Relaxed structures from a DFT study of interstitial C at the coincidence interface of RuAl(110) with Ta-terminated WC-type TaN(0001)

They can include metastable forms and reference structures, such as a clean host or a free molecule. Learned potentials proposed many of the starting structures, and made any amorphous part.

A periodic cell (Al72CN60Ru72Ta80), relaxed in r2SCAN with the first 64 atoms held:
285
Lattice="5.9655 8.4365 0 -11.931 8.4365 0 0.6049 -0.4314 24.0188" pbc="T T T"
Ru -0.198 3.877 0.05
Ru 2.674 3.873 0.046
Ru -9.371 7.977 0.029
Ru 2.785 8.096 0.05
Ru 5.657 8.091 0.046
Ru -6.388 12.195 0.029
Ru -3.021 3.96 0.136
Ru -6.536 7.944 0.085
Ru -0.039 8.178 0.136
Ru -3.553 12.163 0.085
Al -7.869 5.762 0.229
Al -4.887 9.981 0.229
Al 1.196 1.733 0.281
Al -4.742 5.963 0.293
Al 4.179 5.951 0.281
Al -1.648 6.105 0.28
Al -1.759 10.181 0.293
Al 1.334 10.323 0.28
Al -1.744 1.773 0.514
Al 1.239 5.992 0.514
Al -7.832 10.123 0.498
Al -4.849 14.341 0.498
N -7.121 5.087 20.329
N -4.138 9.305 20.329
N 0.288 2.91 20.411
N 2.993 4.179 20.408
N -2.124 4.574 20.388
N 0.577 5.854 20.417
N -4.454 6.329 20.361
N -9.497 6.762 20.38
N 3.271 7.128 20.411
N -1.829 7.568 20.38
N -6.803 8.029 20.374
N 5.976 8.397 20.408
N 0.858 8.792 20.388
N -9.223 9.69 20.395
N 3.56 10.072 20.417
N -1.472 10.547 20.361
N -6.514 10.981 20.38
N 1.154 11.786 20.38
N -3.82 12.247 20.374
N -6.24 13.908 20.395
Ta -5.48 4.962 21.841
Ta -7.744 6.663 21.811
Ta -5.074 7.925 21.828
Ta -2.498 9.18 21.841
Ta -4.761 10.881 21.811
Ta -2.091 12.143 21.828
Ta -0.699 1.495 21.908
Ta 2.005 2.802 21.868
Ta -3.192 3.158 21.86
Ta -0.463 4.375 21.855
Ta 2.284 5.713 21.908
Ta -2.798 6.119 21.855
Ta 4.987 7.02 21.868
Ta -0.21 7.376 21.86
Ta -10.173 8.265 21.854
Ta 2.52 8.593 21.855
Ta -7.499 9.578 21.879
Ta 0.185 10.337 21.855
Ta -7.19 12.484 21.854
Ta -4.517 13.796 21.879
Ru -2.602 7.623 24.012
Ru 0.381 11.841 24.012
Al -4.747 3.884 2.287
Ru -6.288 5.936 2.28
Ru -3.249 5.976 2.318
Al -10.762 8.02 2.331
Al -4.783 8.025 2.266
Al -1.765 8.102 2.287
Ru -6.269 10.119 2.333
Ru -3.306 10.154 2.279
Ru -0.266 10.194 2.318
Al -7.779 12.238 2.331
Al -1.8 12.243 2.266
Ru -3.287 14.337 2.334
Ru -0.25 1.742 2.406
Al -1.728 3.865 2.387
Al 1.203 3.882 2.354
Ru -0.295 5.992 2.382
Ru 2.732 5.961 2.408
Al -7.825 8.032 2.359
Al 1.255 8.083 2.387
Al 4.186 8.1 2.354
Ru -9.314 10.166 2.386
Ru 2.687 10.211 2.381
Al -4.842 12.251 2.358
Ru -6.332 14.384 2.386
Ru -3.284 3.858 4.448
Al -7.761 5.935 4.444
Al -4.781 5.948 4.43
Ru -9.274 8.046 4.433
Ru -6.266 8.041 4.408
Ru -3.286 8.058 4.409
Ru -0.302 8.076 4.447
Al -4.78 10.154 4.443
Al -1.799 10.167 4.427
Ru -6.292 12.267 4.433
Ru -3.283 12.259 4.407
Ru -0.302 12.276 4.409
Al 1.177 1.744 4.527
Al -1.792 1.751 4.5
Ru 2.68 3.849 4.455
Ru -0.303 3.865 4.474
Al -1.797 5.967 4.497
Al 1.191 5.969 4.504
Al 4.161 5.963 4.532
Ru 2.68 8.083 4.475
Ru 5.662 8.064 4.454
Al -7.764 10.154 4.452
Al 1.188 10.186 4.497
Al -4.785 14.371 4.455
Al -4.784 3.835 6.547
Al -7.769 8.05 6.486
Al -4.792 8.049 6.526
Al -10.742 8.074 6.548
Al -1.805 8.053 6.545
Ru -3.303 10.153 6.546
Al -4.791 12.268 6.492
Al -1.805 12.266 6.524
Ru -0.325 1.755 6.601
Al -1.811 3.861 6.595
Al 1.178 3.86 6.557
Ru -6.284 5.938 6.551
Ru -3.304 5.948 6.585
Ru -0.309 5.967 6.617
Ru 2.66 5.977 6.608
Al 1.17 8.079 6.594
Al 4.162 8.075 6.557
Ru -9.238 10.186 6.562
Ru -6.278 10.161 6.554
Ru -0.322 10.166 6.58
Ru 2.678 10.185 6.617
Al -7.76 12.298 6.55
Ru -6.255 14.398 6.574
Ru -3.297 14.373 6.554
Al 1.223 1.742 8.61
Al -4.86 5.927 8.642
Al 4.212 5.989 8.642
Ru -9.213 8.052 8.625
Ru -6.345 8.059 8.63
Al -1.879 10.147 8.638
Ru -6.242 12.279 8.643
Ru -3.36 12.267 8.622
Ru -3.322 3.841 8.74
Ru -0.29 3.878 8.711
Ru 2.659 3.888 8.661
Al -7.783 5.905 8.665
Al -1.819 5.93 8.74
Al 1.184 6.013 8.747
Ru -3.31 8.017 8.667
Ru -0.349 8.067 8.734
Ru 2.688 8.113 8.71
Ru 5.643 8.094 8.658
Al -4.808 10.133 8.663
Al -7.763 10.211 8.653
Al 1.161 10.152 8.737
Ru -0.32 12.23 8.665
Al -4.771 14.411 8.674
Al -1.78 1.785 8.753
Al -10.74 8.02 10.518
Al -4.867 8.009 10.516
Al -1.884 12.229 10.508
Al -7.761 12.464 10.512
Al -1.774 3.867 10.738
Al 1.279 4.026 10.746
Al -7.76 8.016 10.746
Al 1.174 8.117 10.732
Al -4.777 12.281 10.738
Al -4.903 3.655 10.783
Al -1.932 7.882 10.779
Al 4.304 8.238 10.759
Ru -9.249 10.093 10.85
Ru -0.039 1.84 10.898
Ru -3.567 5.845 10.922
Ru 2.878 6.15 10.907
Ru -0.603 10.068 10.928
Ru -6.393 5.841 10.988
Ru -0.265 5.971 11.032
Ru -3.444 10.091 10.981
Ru -6.33 10.199 10.981
Ru 2.735 10.176 11.037
Ru -6.185 14.417 11.008
Ru -3.297 14.392 10.974
C -8.039 11.134 11.96
Ta -10.243 8.253 13.146
Ta -2.119 12.103 13.149
Ta -0.8 1.481 13.203
Ta 1.936 2.714 13.189
Ta -3.083 3.269 13.208
Ta -0.404 4.422 13.2
Ta -5.352 4.965 13.223
Ta 2.19 5.703 13.209
Ta -2.682 6.221 13.2
Ta -7.781 6.567 13.19
Ta 4.91 6.95 13.213
Ta -0.106 7.481 13.207
Ta -5.129 7.885 13.154
Ta 2.566 8.647 13.203
Ta -2.372 9.191 13.221
Ta -7.53 9.463 13.238
Ta 0.303 10.438 13.205
Ta -4.772 10.789 13.193
Ta -7.173 12.513 13.182
Ta -4.535 13.788 13.185
N 2.988 4.171 14.643
N 5.957 8.399 14.648
N -9.245 9.668 14.646
N -6.534 10.944 14.648
N -3.839 12.229 14.642
N -3.558 15.158 14.644
N 0.288 2.885 14.665
N -4.728 3.387 14.709
N -2.06 4.629 14.689
N -7.101 5.072 14.655
N 0.564 5.871 14.678
N -4.408 6.336 14.658
N 3.253 7.107 14.679
N -1.747 7.607 14.706
N -6.819 7.992 14.674
N 0.919 8.847 14.693
N -4.12 9.29 14.655
N 3.545 10.091 14.681
N -1.425 10.553 14.658
N -6.25 13.92 14.682
Ta -0.697 1.506 16.094
Ta 1.992 2.779 16.083
Ta -3.063 3.216 16.1
Ta -0.39 4.463 16.096
Ta -5.436 4.922 16.088
Ta 2.286 5.722 16.095
Ta -2.753 6.18 16.092
Ta -7.829 6.604 16.075
Ta 4.973 7.003 16.093
Ta -0.081 7.433 16.1
Ta -5.132 7.875 16.065
Ta -10.233 8.27 16.065
Ta 2.589 8.683 16.1
Ta -2.453 9.141 16.087
Ta -7.537 9.546 16.085
Ta 0.228 10.4 16.094
Ta -4.845 10.825 16.071
Ta -2.153 12.095 16.059
Ta -7.247 12.491 16.076
Ta -4.554 13.769 16.077
N 0.302 2.912 17.537
N 2.99 4.187 17.531
N -2.077 4.612 17.535
N -7.136 5.059 17.508
N 0.603 5.867 17.54
N -4.45 6.327 17.517
N -9.53 6.74 17.515
N 3.282 7.131 17.541
N -1.774 7.577 17.531
N -6.832 8.015 17.514
N 5.975 8.409 17.533
N 0.904 8.831 17.538
N -4.153 9.278 17.508
N -9.231 9.681 17.522
N 3.586 10.087 17.541
N -1.469 10.545 17.516
N -6.545 10.957 17.515
N 1.209 11.796 17.532
N -3.85 12.235 17.51
N -6.247 13.901 17.527
Ta -7.828 6.616 18.943
Ta -5.141 7.88 18.946
Ta -4.845 10.834 18.942
Ta -2.159 12.098 18.944
Ta -0.698 1.507 18.995
Ta 1.995 2.783 18.975
Ta -3.085 3.194 18.977
Ta -0.402 4.46 18.981
Ta -5.448 4.918 18.955
Ta 2.284 5.725 18.995
Ta -2.776 6.161 18.966
Ta 4.977 7.002 18.978
Ta -0.103 7.412 18.977
Ta -10.226 8.285 18.965
Ta 2.58 8.678 18.982
Ta -2.465 9.136 18.955
Ta -7.531 9.562 18.972
Ta 0.206 10.38 18.967
Ta -7.243 12.503 18.967
Ta -4.549 13.781 18.971

A periodic cell (Al72CN60Ru72Ta80), relaxed in r2SCAN with the first 64 atoms held:
285
Lattice="5.9655 8.4365 0 -11.931 8.4365 0 0.6049 -0.4314 24.0188" pbc="T T T"
Ru -0.198 3.877 0.05
Ru 2.674 3.873 0.046
Ru -9.371 7.977 0.029
Ru 2.785 8.096 0.05
Ru 5.657 8.091 0.046
Ru -6.388 12.195 0.029
Ru -3.021 3.96 0.136
Ru -6.536 7.944 0.085
Ru -0.039 8.178 0.136
Ru -3.553 12.163 0.085
Al -7.869 5.762 0.229
Al -4.887 9.981 0.229
Al 1.196 1.733 0.281
Al -4.742 5.963 0.293
Al 4.179 5.951 0.281
Al -1.648 6.105 0.28
Al -1.759 10.181 0.293
Al 1.334 10.323 0.28
Al -1.744 1.773 0.514
Al 1.239 5.992 0.514
Al -7.832 10.123 0.498
Al -4.849 14.341 0.498
N -7.121 5.087 20.329
N -4.138 9.305 20.329
N 0.288 2.91 20.411
N 2.993 4.179 20.408
N -2.124 4.574 20.388
N 0.577 5.854 20.417
N -4.454 6.329 20.361
N -9.497 6.762 20.38
N 3.271 7.128 20.411
N -1.829 7.568 20.38
N -6.803 8.029 20.374
N 5.976 8.397 20.408
N 0.858 8.792 20.388
N -9.223 9.69 20.395
N 3.56 10.072 20.417
N -1.472 10.547 20.361
N -6.514 10.981 20.38
N 1.154 11.786 20.38
N -3.82 12.247 20.374
N -6.24 13.908 20.395
Ta -5.48 4.962 21.841
Ta -7.744 6.663 21.811
Ta -5.074 7.925 21.828
Ta -2.498 9.18 21.841
Ta -4.761 10.881 21.811
Ta -2.091 12.143 21.828
Ta -0.699 1.495 21.908
Ta 2.005 2.802 21.868
Ta -3.192 3.158 21.86
Ta -0.463 4.375 21.855
Ta 2.284 5.713 21.908
Ta -2.798 6.119 21.855
Ta 4.987 7.02 21.868
Ta -0.21 7.376 21.86
Ta -10.173 8.265 21.854
Ta 2.52 8.593 21.855
Ta -7.499 9.578 21.879
Ta 0.185 10.337 21.855
Ta -7.19 12.484 21.854
Ta -4.517 13.796 21.879
Ru -2.602 7.623 24.012
Ru 0.381 11.841 24.012
Al -4.744 3.884 2.288
Ru -6.285 5.934 2.28
Ru -3.246 5.975 2.318
Al -10.758 8.019 2.33
Al -4.776 8.025 2.263
Al -1.761 8.102 2.288
Al 4.183 8.099 2.347
Ru -6.266 10.118 2.334
Ru -3.302 10.154 2.281
Ru -0.264 10.194 2.319
Al -7.777 12.237 2.331
Al -1.796 12.243 2.268
Ru -3.284 14.335 2.334
Ru -0.25 1.741 2.407
Al -1.725 3.865 2.389
Al 1.205 3.882 2.353
Ru -0.292 5.992 2.383
Ru 2.735 5.96 2.408
Al -7.823 8.031 2.356
Al 1.258 8.084 2.387
Ru -9.312 10.166 2.387
Ru 2.69 10.211 2.383
Al -4.839 12.25 2.361
Ru -6.331 14.384 2.387
Al -7.757 5.936 4.442
Al -4.774 5.948 4.427
Ru -9.268 8.048 4.429
Ru -6.257 8.042 4.401
Ru -3.28 8.058 4.411
Ru -0.294 8.077 4.449
Ru 5.656 8.065 4.441
Al -4.773 10.156 4.445
Al -1.792 10.167 4.435
Ru -6.287 12.266 4.433
Ru -3.276 12.26 4.41
Ru -0.296 12.276 4.412
Al 1.179 1.742 4.529
Al -1.787 1.753 4.507
Ru 2.682 3.846 4.454
Ru -3.278 3.858 4.451
Ru -0.296 3.866 4.478
Al -1.79 5.968 4.499
Al 1.199 5.97 4.508
Al 4.163 5.959 4.534
Ru 2.685 8.084 4.476
Al -7.761 10.153 4.456
Al 1.192 10.186 4.502
Al -4.781 14.372 4.455
Ru -6.276 5.928 6.543
Al -7.744 8.05 6.475
Al -4.789 8.047 6.525
Al -10.768 8.073 6.51
Al -1.791 8.056 6.546
Al -7.759 12.291 6.549
Al -4.777 12.268 6.492
Al -1.799 12.264 6.532
Ru -0.315 1.76 6.613
Al -4.774 3.835 6.553
Al -1.802 3.863 6.6
Al 1.19 3.86 6.564
Ru -3.296 5.95 6.582
Ru -0.297 5.968 6.62
Ru 2.67 5.976 6.617
Al 1.182 8.081 6.599
Al 4.168 8.075 6.556
Ru -9.24 10.178 6.569
Ru -6.271 10.164 6.553
Ru -3.295 10.152 6.553
Ru -0.31 10.171 6.593
Ru 2.686 10.185 6.623
Ru -6.254 14.39 6.578
Ru -3.293 14.377 6.551
Al -4.844 5.941 8.639
Ru -6.332 8.049 8.617
Ru -9.256 8.054 8.551
Al -1.86 10.156 8.649
Ru -6.223 12.257 8.634
Ru -3.345 12.266 8.634
Al 1.237 1.769 8.653
Ru -3.312 3.847 8.744
Ru -0.28 3.883 8.718
Ru 2.678 3.885 8.668
Al -7.785 5.916 8.652
Al -1.807 5.932 8.742
Al 4.234 5.966 8.657
Ru -3.288 8.019 8.664
Ru -0.33 8.064 8.739
Ru 2.706 8.096 8.719
Ru 5.652 8.099 8.654
Al -4.794 10.123 8.668
Al -7.76 10.196 8.661
Al 1.177 10.152 8.748
Ru -0.302 12.253 8.684
Al -4.778 14.401 8.677
Al -1.779 1.787 8.759
Al 1.206 6.005 8.759
Al -4.816 8.03 10.524
Al -10.735 8.103 10.515
Al -7.718 12.315 10.525
Al -1.858 12.259 10.52
Al -8.029 8.078 10.613
Al -1.773 3.872 10.742
Al 1.208 8.09 10.739
Al -4.802 12.252 10.74
Al -4.886 3.665 10.79
Al 1.309 4.018 10.766
Al -1.901 7.88 10.784
Al 4.302 8.223 10.764
Ru -0.061 1.865 10.908
Ru -3.552 5.851 10.928
Ru 2.933 6.081 10.912
Ru -6.315 10.131 10.937
Ru -0.574 10.071 10.929
Ru -6.401 5.957 10.987
Ru -0.241 5.958 11.034
Ru -3.403 10.099 10.99
Ru 2.744 10.173 11.043
Ru -9.187 10.25 10.958
Ru -6.176 14.422 10.982
Ru -3.319 14.374 10.953
C -6.53 8.022 11.869
Ta -10.26 8.254 13.15
Ta -2.111 12.135 13.147
Ta -7.258 12.448 13.14
Ta -0.803 1.465 13.21
Ta 1.924 2.688 13.203
Ta -3.086 3.263 13.212
Ta -0.407 4.422 13.21
Ta -5.347 4.955 13.23
Ta 2.183 5.68 13.209
Ta -2.639 6.206 13.204
Ta -7.771 6.641 13.181
Ta 4.903 6.902 13.203
Ta -0.095 7.481 13.212
Ta -4.998 7.878 13.214
Ta 2.575 8.64 13.205
Ta -2.343 9.198 13.221
Ta -7.533 9.508 13.189
Ta 0.306 10.443 13.208
Ta -4.789 10.815 13.187
Ta -4.554 13.78 13.169
N 2.968 4.161 14.646
N -7.101 5.093 14.642
N -9.248 9.665 14.645
N -6.543 10.926 14.631
N -3.845 12.232 14.631
N -6.271 13.882 14.641
N -3.56 15.155 14.632
N 0.264 2.879 14.68
N -4.728 3.392 14.709
N -2.058 4.622 14.7
N 0.565 5.866 14.686
N -4.406 6.325 14.678
N 3.247 7.096 14.678
N -1.735 7.608 14.711
N -6.829 8.011 14.677
N 5.948 8.384 14.65
N 0.922 8.846 14.694
N -4.107 9.304 14.673
N 3.543 10.085 14.686
N -1.421 10.563 14.657
Ta -0.702 1.498 16.099
Ta 1.986 2.772 16.086
Ta -3.064 3.214 16.104
Ta -0.392 4.457 16.103
Ta -5.437 4.926 16.089
Ta 2.282 5.716 16.097
Ta -2.751 6.18 16.098
Ta -7.833 6.608 16.068
Ta 4.967 6.99 16.085
Ta -0.079 7.432 16.103
Ta -5.131 7.879 16.08
Ta -10.239 8.263 16.06
Ta 2.589 8.677 16.101
Ta -2.45 9.145 16.09
Ta -7.542 9.544 16.076
Ta 0.228 10.402 16.095
Ta -4.847 10.827 16.066
Ta -2.155 12.102 16.053
Ta -7.256 12.479 16.058
Ta -4.561 13.763 16.066
N 0.298 2.907 17.542
N 2.99 4.183 17.531
N -2.079 4.61 17.54
N -7.137 5.06 17.506
N 0.602 5.865 17.544
N -4.45 6.326 17.523
N -9.533 6.737 17.51
N 3.281 7.126 17.541
N -1.772 7.578 17.533
N -6.836 8.017 17.513
N 5.972 8.401 17.531
N 0.903 8.831 17.538
N -4.151 9.282 17.511
N -9.234 9.675 17.522
N 3.584 10.084 17.544
N -1.469 10.549 17.515
N -6.547 10.956 17.512
N 1.208 11.797 17.533
N -3.852 12.236 17.504
N -6.251 13.893 17.518
Ta -7.83 6.615 18.941
Ta -5.142 7.881 18.948
Ta -4.846 10.835 18.941
Ta -2.16 12.1 18.942
Ta -0.699 1.504 18.996
Ta 1.994 2.78 18.975
Ta -3.086 3.193 18.978
Ta -0.402 4.458 18.983
Ta -5.449 4.918 18.956
Ta 2.284 5.723 18.996
Ta -2.776 6.161 18.969
Ta 4.976 6.998 18.975
Ta -0.103 7.412 18.978
Ta -10.227 8.282 18.963
Ta 2.58 8.677 18.983
Ta -2.465 9.137 18.956
Ta -7.533 9.562 18.97
Ta 0.205 10.38 18.967
Ta -7.244 12.501 18.963
Ta -4.55 13.78 18.966

A periodic cell (Al72CN60Ru72Ta80), relaxed in r2SCAN with the first 64 atoms held:
285
Lattice="5.9655 8.4365 0 -11.931 8.4365 0 0.6049 -0.4314 24.0188" pbc="T T T"
Ru -0.198 3.877 0.05
Ru 2.674 3.873 0.046
Ru -9.371 7.977 0.029
Ru 2.785 8.096 0.05
Ru 5.657 8.091 0.046
Ru -6.388 12.195 0.029
Ru -3.021 3.96 0.136
Ru -6.536 7.944 0.085
Ru -0.039 8.178 0.136
Ru -3.553 12.163 0.085
Al -7.869 5.762 0.229
Al -4.887 9.981 0.229
Al 1.196 1.733 0.281
Al -4.742 5.963 0.293
Al 4.179 5.951 0.281
Al -1.648 6.105 0.28
Al -1.759 10.181 0.293
Al 1.334 10.323 0.28
Al -1.744 1.773 0.514
Al 1.239 5.992 0.514
Al -7.832 10.123 0.498
Al -4.849 14.341 0.498
N -7.121 5.087 20.329
N -4.138 9.305 20.329
N 0.288 2.91 20.411
N 2.993 4.179 20.408
N -2.124 4.574 20.388
N 0.577 5.854 20.417
N -4.454 6.329 20.361
N -9.497 6.762 20.38
N 3.271 7.128 20.411
N -1.829 7.568 20.38
N -6.803 8.029 20.374
N 5.976 8.397 20.408
N 0.858 8.792 20.388
N -9.223 9.69 20.395
N 3.56 10.072 20.417
N -1.472 10.547 20.361
N -6.514 10.981 20.38
N 1.154 11.786 20.38
N -3.82 12.247 20.374
N -6.24 13.908 20.395
Ta -5.48 4.962 21.841
Ta -7.744 6.663 21.811
Ta -5.074 7.925 21.828
Ta -2.498 9.18 21.841
Ta -4.761 10.881 21.811
Ta -2.091 12.143 21.828
Ta -0.699 1.495 21.908
Ta 2.005 2.802 21.868
Ta -3.192 3.158 21.86
Ta -0.463 4.375 21.855
Ta 2.284 5.713 21.908
Ta -2.798 6.119 21.855
Ta 4.987 7.02 21.868
Ta -0.21 7.376 21.86
Ta -10.173 8.265 21.854
Ta 2.52 8.593 21.855
Ta -7.499 9.578 21.879
Ta 0.185 10.337 21.855
Ta -7.19 12.484 21.854
Ta -4.517 13.796 21.879
Ru -2.602 7.623 24.012
Ru 0.381 11.841 24.012
Al -4.751 3.888 2.285
Ru -6.292 5.941 2.28
Ru -3.253 5.982 2.315
Al -10.764 8.025 2.332
Al -4.787 8.03 2.267
Al -1.768 8.107 2.285
Ru -6.271 10.124 2.334
Ru -3.308 10.16 2.279
Ru -0.27 10.199 2.316
Al -7.78 12.243 2.33
Al -1.803 12.248 2.267
Ru -3.288 14.343 2.336
Ru -0.252 1.747 2.406
Al -1.729 3.871 2.386
Al 1.202 3.886 2.353
Ru -0.296 5.998 2.381
Ru 2.733 5.966 2.406
Al -7.827 8.038 2.361
Al 1.254 8.089 2.387
Al 4.186 8.104 2.354
Ru -9.315 10.171 2.385
Ru 2.686 10.215 2.379
Al -4.844 12.256 2.36
Ru -6.332 14.389 2.388
Ru -3.292 3.867 4.441
Al -7.769 5.947 4.446
Al -4.788 5.96 4.426
Ru -9.279 8.057 4.436
Ru -6.273 8.052 4.411
Ru -3.291 8.069 4.407
Ru -0.307 8.085 4.445
Al -4.785 10.165 4.444
Al -1.803 10.178 4.428
Ru -6.295 12.277 4.434
Ru -3.288 12.271 4.41
Ru -0.31 12.288 4.408
Al -1.794 1.763 4.497
Al 1.178 1.755 4.524
Ru -0.305 3.879 4.473
Ru 2.678 3.858 4.452
Al -1.805 5.978 4.49
Al 1.195 5.981 4.502
Al 4.16 5.973 4.534
Ru 2.679 8.092 4.473
Ru 5.66 8.075 4.458
Al -7.769 10.163 4.457
Al 1.175 10.195 4.486
Al -4.787 14.381 4.461
Al -4.796 3.853 6.541
Al 1.183 3.874 6.55
Ru -6.297 5.951 6.548
Al -7.786 8.066 6.5
Al -4.797 8.062 6.524
Al -1.811 8.07 6.546
Ru -3.31 10.168 6.547
Al -7.767 12.306 6.55
Al -4.794 12.285 6.492
Al -1.814 12.279 6.526
Ru -0.322 1.768 6.59
Al -1.822 3.874 6.583
Ru -3.313 5.965 6.573
Ru -0.314 5.989 6.601
Ru 2.661 5.987 6.613
Al -10.746 8.086 6.558
Al 1.169 8.092 6.592
Al 4.158 8.093 6.561
Ru -9.246 10.193 6.571
Ru -6.283 10.172 6.556
Ru -0.327 10.179 6.579
Ru 2.659 10.201 6.596
Ru -6.263 14.413 6.581
Ru -3.3 14.392 6.564
Al 1.216 1.766 8.622
Al -4.871 5.947 8.632
Ru -6.354 8.063 8.624
Al -1.884 10.162 8.638
Ru -6.243 12.286 8.634
Ru -3.367 12.284 8.629
Al -1.829 1.811 8.679
Ru -3.343 3.874 8.725
Ru -0.294 3.929 8.679
Ru 2.66 3.889 8.67
Al -7.797 5.926 8.675
Al -1.83 5.964 8.72
Al 1.194 6.033 8.745
Al 4.214 5.985 8.655
Ru -3.316 8.035 8.666
Ru -9.241 8.073 8.663
Ru -0.345 8.087 8.736
Ru 2.687 8.114 8.71
Ru 5.641 8.12 8.672
Al -4.811 10.143 8.667
Al -7.762 10.208 8.665
Al 1.164 10.168 8.734
Ru -0.331 12.246 8.665
Al -4.779 14.428 8.682
Al -4.886 8.049 10.509
Al -7.752 12.334 10.539
Al -1.889 12.252 10.513
Al -10.771 8.04 10.569
Al -1.847 4.001 10.722
Al -7.769 8.07 10.746
Al 1.201 8.136 10.733
Al 4.265 8.23 10.75
Al -4.785 12.28 10.735
Ru -0.227 2.016 10.755
Al -4.907 3.673 10.775
Al 1.309 4.074 10.752
Al -1.931 7.901 10.774
Ru -3.6 5.891 10.923
Ru 2.901 6.111 10.904
Ru -0.604 10.087 10.928
Ru -9.238 10.223 10.94
Ru -6.405 5.875 10.988
Ru -0.248 5.995 11.034
Ru -3.433 10.097 10.992
Ru -6.321 10.21 10.973
Ru 2.776 10.218 11.033
Ru -6.213 14.4 10.993
Ru -3.309 14.423 11.005
C 1.004 1.119 11.965
Ta -0.81 1.44 13.191
Ta 1.977 2.771 13.226
Ta -3.078 3.269 13.205
Ta -0.415 4.43 13.201
Ta -5.345 4.97 13.225
Ta 2.189 5.694 13.216
Ta -2.678 6.227 13.197
Ta -7.739 6.564 13.189
Ta 4.899 6.892 13.201
Ta -0.105 7.485 13.206
Ta -5.1 7.898 13.151
Ta -10.115 8.178 13.22
Ta 2.569 8.643 13.198
Ta -2.367 9.192 13.224
Ta -7.508 9.564 13.192
Ta 0.306 10.441 13.202
Ta -4.799 10.796 13.184
Ta -2.112 12.104 13.153
Ta -7.261 12.469 13.165
Ta -4.564 13.751 13.18
N -6.815 8.008 14.646
N 5.969 8.376 14.647
N -6.542 10.937 14.646
N -3.843 12.218 14.642
N 0.281 2.875 14.662
N -4.725 3.386 14.707
N 2.97 4.17 14.672
N -2.058 4.625 14.688
N -7.094 5.07 14.659
N 0.561 5.872 14.679
N -4.403 6.339 14.654
N 3.25 7.101 14.679
N -1.746 7.607 14.707
N 0.923 8.846 14.69
N -4.117 9.295 14.654
N -9.237 9.66 14.659
N 3.558 10.085 14.671
N -1.422 10.553 14.657
N -6.264 13.881 14.655
N -3.551 15.108 14.684
Ta -0.694 1.497 16.09
Ta 1.989 2.771 16.095
Ta -3.06 3.213 16.098
Ta -0.39 4.458 16.096
Ta -5.432 4.919 16.088
Ta 2.282 5.721 16.103
Ta -2.752 6.18 16.091
Ta -7.823 6.597 16.075
Ta 4.973 6.992 16.086
Ta -0.082 7.433 16.1
Ta -5.133 7.876 16.059
Ta -10.231 8.256 16.083
Ta 2.592 8.677 16.096
Ta -2.453 9.14 16.088
Ta -7.536 9.541 16.079
Ta 0.231 10.398 16.093
Ta -4.845 10.821 16.069
Ta -2.151 12.09 16.059
Ta -7.254 12.481 16.072
Ta -4.556 13.751 16.078
N 0.3 2.907 17.537
N 2.989 4.184 17.536
N -2.077 4.61 17.535
N -7.133 5.055 17.508
N 0.601 5.865 17.542
N -4.449 6.326 17.516
N 3.282 7.128 17.54
N -1.774 7.576 17.531
N -6.831 8.014 17.511
N 5.972 8.402 17.531
N 0.906 8.829 17.536
N -4.152 9.276 17.506
N -9.23 9.675 17.527
N 3.588 10.083 17.538
N -1.467 10.544 17.516
N -6.547 10.954 17.515
N 1.212 11.793 17.531
N -3.849 12.23 17.51
N -6.25 13.893 17.525
N -3.562 15.166 17.52
Ta -7.827 6.614 18.944
Ta -5.141 7.879 18.944
Ta -4.845 10.832 18.942
Ta -2.158 12.097 18.944
Ta -0.698 1.504 18.994
Ta 1.994 2.78 18.978
Ta -3.084 3.192 18.976
Ta -0.402 4.458 18.981
Ta -5.447 4.917 18.955
Ta 2.283 5.723 18.997
Ta -2.776 6.16 18.966
Ta 4.977 6.999 18.976
Ta -0.103 7.411 18.977
Ta -10.226 8.281 18.968
Ta 2.581 8.677 18.982
Ta -2.465 9.135 18.955
Ta -7.531 9.56 18.972
Ta 0.207 10.379 18.966
Ta -7.243 12.501 18.967
Ta -4.549 13.778 18.972
